Relaxed structures: amorphous Fe55B25Zr20

A learned potential made each cell by melting and quenching, and DFT then relaxed it at 0 K.

A cell of the glass, with its volume free (B24Fe54Zr20), relaxed in r2SCAN:
98
Lattice="10.6554 0 0 0 10.6554 0 0 0 10.6554" pbc="T T T"
Zr 7.674 4.543 0.106
B 0.708 2.499 0.151
Fe 4.983 3.946 0.27
Fe 10.007 5.793 0.284
Fe 3.914 6.331 0.449
Fe 10.476 8.35 0.361
B 2.657 4.667 0.54
B 10.07 3.644 0.598
Fe 9.434 1.552 0.656
Fe 8.089 7.115 0.95
Fe 8.359 9.486 1.015
Fe 6.406 0.137 1.446
B 10.33 10.228 1.368
Fe 6.085 8.357 1.468
Zr 3.893 0.988 1.77
Fe 5.904 5.888 1.848
Zr 1.574 6.649 1.82
Fe 1.066 3.884 1.86
Fe 0.824 1.327 1.988
Fe 1.628 9.54 2.107
Fe 6.269 3.011 2.228
Fe 3.728 4.197 2.164
Fe 3.86 8.264 2.186
Fe 9.216 3.485 2.415
Fe 9.509 5.996 2.644
B 4.027 6.165 2.593
Fe 9.763 8.492 2.8
Zr 8.62 0.746 2.864
B 7.548 7.172 2.927
B 5.334 9.731 2.966
B 2.158 0.842 3.416
Fe 2.389 2.941 3.539
Fe 7.337 9.181 3.541
Fe 7.351 5.177 3.566
Fe 5.911 1.056 3.743
B 4.602 2.745 3.751
B 2.565 8.076 3.805
Fe 4.976 4.802 4.042
Fe 3.569 9.897 3.989
Fe 0.472 4.958 4.083
Fe 7.702 2.836 4.212
Fe 2.713 5.908 4.223
B 9.181 4.401 4.312
Zr 5.337 7.474 4.324
Fe 0.691 7.385 4.386
Zr 10.633 2.204 4.532
Zr 1.1 9.913 4.848
Fe 3.495 1.392 5.04
B 3.722 3.535 5.123
Fe 9.199 9.37 5.133
Fe 7.918 0.695 5.431
Zr 8.767 6.759 5.378
B 7.998 4.38 5.62
B 7.223 8.689 5.569
Fe 1.778 3.781 5.721
Fe 3.124 8.218 5.871
Zr 5.535 10.327 5.929
Fe 6.298 5.47 5.972
B 0.72 5.973 6.009
Zr 5.892 2.888 6.209
Fe 9.996 4.394 6.266
B 3.146 10.309 6.322
Fe 8.604 2.591 6.601
Zr 3.584 5.649 6.637
Fe 1.822 1.25 6.72
Fe 0.086 8.113 6.767
B 0.29 2.691 6.936
Zr 10.128 0.32 7.242
Fe 8.056 9.402 7.293
Fe 3.451 3.077 7.361
B 10.249 6.15 7.391
Zr 5.897 7.607 7.445
B 3.999 9.291 7.504
Fe 8.072 4.977 7.67
Fe 1.136 4.585 7.81
Fe 1.894 9.44 7.787
B 3.405 7.79 7.927
Fe 7.345 1.099 7.963
B 7.219 3.205 8.42
Fe 5.711 4.944 8.458
Zr 3.857 0.756 8.59
Fe 1.525 2.475 8.682
B 10.653 9.047 8.757
B 10.03 5.321 8.86
Fe 5.356 2.65 9.048
Zr 9.576 2.848 9.011
B 4.07 6.604 8.968
Zr 1.376 6.954 9.03
Zr 8.773 7.436 8.964
Fe 3.328 4.624 9.228
Zr 6.503 9.813 9.594
Fe 9.124 10.4 9.67
Zr 1.145 0.138 10.112
Fe 1.003 4.424 10.116
Fe 6.018 6.805 10.111
Zr 3.648 8.765 10.23
Fe 7.108 1.851 10.493
Fe 2.844 2.629 10.62

A cell of the glass, with its volume free (B26Fe56Zr20), relaxed in r2SCAN:
102
Lattice="10.7587 0 0 0 10.7587 0 0 0 10.7587" pbc="T T T"
B 6.495 10.58 0.12
Fe 2.092 3.993 0.165
Zr 3.684 6.042 0.204
Zr 6.394 7.937 0.338
Fe 7.738 4.529 0.593
B 1.173 5.894 0.65
Fe 3.623 8.801 0.628
Fe 7.539 1.64 0.677
B 5.909 3.069 0.716
B 2.971 10.638 0.676
Zr 10.445 3.558 0.902
Zr 0.557 9.597 0.955
B 9.243 0.368 1.329
B 7.771 6.367 1.821
B 2.197 0.668 1.943
Zr 4.966 1.022 1.88
Fe 2.074 7.455 2.016
Fe 7.431 10.175 1.973
Fe 8.89 8.305 2.122
Fe 2.184 2.656 2.207
Fe 4.286 3.926 2.152
Fe 5.693 5.995 2.248
B 4.233 7.502 2.171
Fe 10.665 6.44 2.336
Fe 0.207 1.053 2.388
Fe 1.885 4.989 2.371
Fe 6.712 3.562 2.543
Fe 8.97 4.549 2.69
Fe 5.425 9.147 2.846
Fe 3.053 9.736 2.808
B 9.608 10.183 2.808
B 3.673 5.962 2.859
B 8.762 6.506 3.238
Zr 8.42 1.622 3.331
B 7.316 5.4 3.423
Fe 0.847 9.025 3.549
Fe 6.954 7.504 3.736
B 6.405 0.032 3.872
Fe 1.89 0.811 4.031
Zr 0.195 3.519 4.108
Fe 8.09 9.654 4.175
Fe 5.881 2.125 4.343
Fe 3.485 2.453 4.323
Fe 1.228 6.557 4.272
Fe 9.745 7.813 4.463
Fe 4.462 0.035 4.641
Fe 2.71 4.686 4.603
Zr 3.628 7.781 4.643
Zr 5.291 4.864 4.74
Fe 7.826 3.583 5.038
Zr 10.344 0.052 5.213
Fe 8.265 6.001 5.19
B 2.447 9.94 5.231
B 10.334 5.967 5.306
Fe 6.032 9.041 5.362
B 9.412 2.236 5.765
B 6.482 7.066 5.798
B 2.985 0.769 5.899
Fe 0.81 8.428 5.882
Zr 7.383 0.601 6.322
B 6.348 2.871 6.329
Fe 8.238 8.439 6.251
Fe 4.506 2.1 6.448
Fe 9.717 4.273 6.433
Fe 1.29 5.515 6.361
Zr 1.488 2.578 6.599
Fe 4.708 6.935 6.922
Fe 1.545 10.523 7.085
Zr 6.818 5.09 7.307
Zr 4.439 9.988 7.325
Fe 8.205 2.85 7.522
Zr 9.774 6.754 7.619
Fe 10.032 1.377 7.66
B 0.34 4.555 7.812
Zr 2.18 7.674 7.801
Fe 6.587 7.809 7.92
Zr 3.673 4.544 8.031
Fe 3.206 1.366 8.346
Zr 10.154 9.615 8.447
B 8.389 0.756 8.813
B 1.022 0.905 8.774
Zr 6.016 1.965 8.924
Fe 6.888 9.963 8.882
Fe 9.367 4.671 9.021
B 5.362 6.393 9.022
Fe 0.38 2.965 9.125
B 8.187 8.191 9.149
Fe 4.242 8.121 9.206
B 2.37 2.899 9.278
B 7.455 3.973 9.311
Fe 1.099 5.489 9.371
Fe 2.286 10.012 9.421
Fe 7.51 6.129 9.46
Fe 8.789 2.576 9.755
Fe 5.654 4.595 10.052
Fe 4.598 10.596 10.096
Fe 10.196 0.877 10.294
Fe 1.595 7.701 10.303
Fe 4.037 2.845 10.503
Fe 8.526 9.807 10.604
Fe 1.874 1.433 10.725
Zr 9.643 6.956 10.719

A cell of the glass, with its volume free (B24Fe54Zr20), relaxed in r2SCAN:
98
Lattice="10.6542 0 0 0 10.6542 0 0 0 10.6542" pbc="T T T"
Zr 2.648 0.65 0.181
Fe 8.683 2.171 0.167
B 6.474 6.764 0.335
B 4.99 10.425 0.262
B 8.62 0.026 0.55
Fe 10.544 6.123 0.516
Fe 10.623 0.14 0.689
Fe 1.212 3.891 0.789
B 3.546 4.241 0.95
Fe 2.418 5.977 1.178
Fe 4.982 1.349 1.536
B 0.154 2.125 1.451
Fe 4.295 7.383 1.473
Fe 6.886 10.592 1.526
Fe 9.626 3.909 1.553
Fe 5.536 5.236 1.552
Fe 7.992 5.822 1.638
Zr 1.377 8.488 1.66
B 4.607 3.365 2.064
Fe 2.613 2.728 2.248
Fe 9.346 9.504 2.33
Zr 7.072 3.196 2.387
Fe 9.007 1.239 2.462
Zr 6.747 8.023 2.495
Fe 9.557 7.034 2.732
Zr 4.213 9.91 2.742
Fe 3.653 4.891 3.142
Zr 1.218 0.587 3.178
B 5.043 6.358 3.152
B 8.947 4.814 3.324
Zr 0.887 5.492 3.4
B 7.756 10.093 3.429
Fe 10.458 2.951 3.583
Fe 3.115 7.343 3.6
Fe 4.456 2.012 3.726
Fe 7.025 5.732 3.763
Fe 6.69 1.021 3.929
Fe 0.236 8.742 4.008
B 2.281 9.252 4.171
Fe 8.581 8.31 4.552
B 5.114 0.325 5.007
Fe 5.068 7.051 5.007
B 10.396 7.13 4.971
Zr 9.384 0.275 5.089
Zr 2.373 3.138 5.15
Fe 8.855 5.891 5.109
Fe 6.496 9.41 5.107
Fe 3.083 0.49 5.201
Zr 5.512 4.314 5.326
Zr 8.442 3.199 5.404
Fe 4.051 9.054 5.366
B 1.113 9.938 5.42
Fe 1.668 7.74 5.639
Fe 2.939 5.735 5.678
B 1.204 0.947 5.831
Fe 4.857 2.005 6.222
Fe 7.059 7.243 6.157
Fe 7.023 0.823 6.437
Fe 0.098 2.522 6.612
Zr 0.31 5.302 6.633
B 3.498 7.595 6.605
Zr 9.925 8.33 7.147
Fe 4.965 10.5 7.122
Fe 7.63 5.19 7.154
Fe 4.794 6.106 7.216
Fe 0.069 0.243 7.391
Fe 2.4 1.722 7.436
B 8.624 10.527 7.445
B 8.916 1.579 7.491
B 1.764 3.615 7.724
Fe 4.128 3.696 7.674
Fe 7.175 9.062 7.68
Zr 2.434 9.769 7.678
Fe 6.801 2.862 7.777
B 2.642 5.117 7.766
Fe 2.165 7.115 8.079
Fe 4.821 8.318 8.063
Fe 9.218 3.555 8.211
B 5.871 4.666 8.252
Fe 4.291 1.429 8.707
Fe 9.4 5.896 8.7
Fe 6.786 6.905 8.711
B 0.231 7.201 9.218
Zr 6.916 0.492 9.324
Fe 1.09 5.149 9.267
B 4.526 10.067 9.281
Fe 9.479 10.472 9.305
Zr 0.383 2.075 9.377
Fe 2.755 3.472 9.645
Fe 0.836 9.146 9.673
Zr 4.184 5.978 9.761
B 10.008 4.289 10.142
Zr 7.591 4.698 10.065
B 1.684 7.111 10.177
Fe 3.273 8.605 10.264
Zr 5.301 3.062 10.354
Fe 5.786 8.596 10.371
Zr 8.675 8.153 10.501

A cell of the glass, with its volume free (B26Fe56Zr20), relaxed in r2SCAN:
102
Lattice="10.7681 0 0 0 10.7681 0 0 0 10.7681" pbc="T T T"
Fe 2.435 5.359 0.121
B 3.52 9.231 0.075
Fe 4.562 4.587 0.186
Fe 6.268 6.544 0.241
Fe 9.139 5.52 0.257
B 0.499 6.133 0.303
Fe 7.022 4.284 0.354
Fe 1.803 7.909 0.445
B 7.371 2.308 0.519
Fe 5.387 8.714 0.725
Fe 0.038 9.652 0.727
Zr 2.843 2.379 0.882
Fe 4.497 0.216 1.072
Zr 8.128 8.192 1.29
Zr 0.381 4.113 1.708
Fe 4.193 6.774 1.67
Zr 8.692 0.548 1.757
B 5.628 5.176 1.811
Fe 10.2 6.814 1.999
Fe 8.621 3.323 2.239
B 0.799 8.342 2.191
Fe 3.394 4.598 2.322
Fe 1.809 6.509 2.272
Fe 6.415 10.08 2.26
Fe 7.606 5.638 2.39
Zr 5.955 2.589 2.548
Zr 3.024 9.237 2.631
Zr 0.642 1.035 2.837
Fe 10.078 9.388 2.999
B 2.105 3.067 3.181
B 5.014 0.244 3.271
B 9.667 5.277 3.428
Fe 3.227 1.225 3.514
B 7.99 9.301 3.529
Zr 5.861 7.94 3.696
Fe 5.589 5.259 3.845
Fe 8.696 7.1 4.001
Fe 3.366 6.495 4.119
Fe 8.798 1.644 4.162
Fe 10.453 3.397 4.231
Fe 1.508 4.887 4.211
Fe 3.852 3.627 4.378
Fe 7.926 4.156 4.36
Zr 0.579 7.607 4.532
Fe 6.826 10.727 4.652
Fe 5.062 1.645 4.933
B 5.971 3.506 4.899
Fe 4.22 10.13 4.976
Fe 9.282 10.071 5.079
B 7.097 2.141 5.176
Fe 1.914 2.43 5.181
B 9.665 5.264 5.156
B 7.667 8.612 5.188
Fe 1.72 10.489 5.185
Fe 10.674 1.266 5.633
B 3.212 4.869 5.812
B 2.084 6.171 5.836
B 3.31 1.062 5.901
B 9.221 8.081 5.866
Fe 2.899 8.235 5.869
B 5.035 4.606 5.964
B 8.159 0.825 6.129
Fe 4.649 6.601 6.163
Zr 7.433 6.214 6.28
Fe 5.583 8.762 6.382
Fe 1.062 4.222 6.518
Zr 9.108 3.238 6.641
Fe 0.083 9.49 6.734
Fe 3.835 2.997 6.914
Fe 6.408 3.192 6.86
Zr 5.735 0.66 7.217
Fe 3.369 10.139 7.243
B 9.627 0.466 7.256
Zr 10.469 6.579 7.41
Zr 8.015 9.265 7.524
B 3.977 8.09 7.731
Zr 1.441 1.303 7.837
B 8.069 0.992 7.908
Zr 2.869 5.801 8.065
Fe 5.806 7.408 8.355
B 5.094 2.555 8.548
Zr 5.77 4.878 8.66
Fe 9.727 1.866 8.845
Fe 8.508 4.597 8.835
Zr 1.83 8.885 8.815
Fe 7.308 2.55 9.084
Fe 4.863 9.445 9.09
Fe 3.875 0.908 9.243
Fe 3.217 3.31 9.195
Fe 10.089 10.225 9.193
Fe 7.993 6.839 9.261
Zr 0.455 4.148 9.351
B 1.218 6.614 9.576
B 8.522 8.931 9.841
B 6.823 8.444 9.859
Fe 3.92 7.25 10.01
Fe 10.183 7.691 9.977
Zr 6.923 0.071 10.207
Fe 5.381 2.377 10.54
Fe 0.266 1.426 10.748
Fe 2.145 10.71 10.748
Fe 9.205 2.95 10.753
